Relaxed point defects in SnMg30Se32 (Pm-3m)

Each is one defect in a periodic cell, named by the atoms that it adds and removes. Nearby atoms may have rearranged, and its site needn't be the most stable one. Unless it was free, the lattice is the bulk crystal's, which may come from another functional.

One interstitial Ag atom (AgMg30Se32Sn, net moment 0.5 μB), relaxed in r2SCAN+rVV10 with the lattice free:
64
Lattice="10.953 0 0 0 10.953 0 0 0 10.953" pbc="T T T"
Se 5.453 5.451 2.616
Se 2.703 2.702 2.699
Mg 5.453 2.74 2.737
Se 8.202 2.702 2.699
Mg 2.741 5.451 2.737
Mg 8.164 5.451 2.737
Se 10.929 5.451 2.68
Se 2.703 8.201 2.699
Mg 5.453 8.163 2.737
Se 8.202 8.201 2.699
Se 5.453 10.928 2.68
Se 10.929 10.928 2.738
Mg 10.929 2.754 2.75
Mg 10.929 8.149 2.75
Mg 2.755 10.928 2.75
Mg 8.151 10.928 2.75
Se 5.453 2.62 5.448
Mg 2.741 2.74 5.448
Mg 8.164 2.74 5.448
Se 10.929 2.683 5.448
Se 2.621 5.451 5.448
Ag 5.453 5.451 5.448
Se 8.285 5.451 5.448
Mg 10.929 5.451 5.448
Mg 2.741 8.163 5.448
Mg 8.164 8.163 5.448
Se 10.929 8.22 5.448
Se 5.453 8.283 5.448
Se 2.684 10.928 5.448
Mg 5.453 10.928 5.448
Se 8.221 10.928 5.448
Mg 10.929 10.928 5.448
Mg 10.929 2.754 8.146
Mg 10.929 8.149 8.146
Mg 2.755 10.928 8.146
Mg 8.151 10.928 8.146
Se 2.703 2.702 8.198
Mg 5.453 2.74 8.16
Se 8.202 2.702 8.198
Mg 2.741 5.451 8.16
Mg 8.164 5.451 8.16
Se 10.929 5.451 8.217
Se 2.703 8.201 8.198
Mg 5.453 8.163 8.16
Se 8.202 8.201 8.198
Se 5.453 10.928 8.217
Se 10.929 10.928 8.158
Se 5.453 5.451 8.28
Se 5.453 2.683 10.925
Se 10.929 2.741 10.925
Mg 2.755 2.754 10.925
Mg 8.151 2.754 10.925
Se 2.684 5.451 10.925
Mg 5.453 5.451 10.925
Se 8.221 5.451 10.925
Mg 10.929 5.451 10.925
Mg 2.755 8.149 10.925
Mg 8.151 8.149 10.925
Se 5.453 8.22 10.925
Se 10.929 8.162 10.925
Se 2.743 10.928 10.925
Mg 5.453 10.928 10.925
Se 8.163 10.928 10.925
Sn 10.929 10.928 10.925
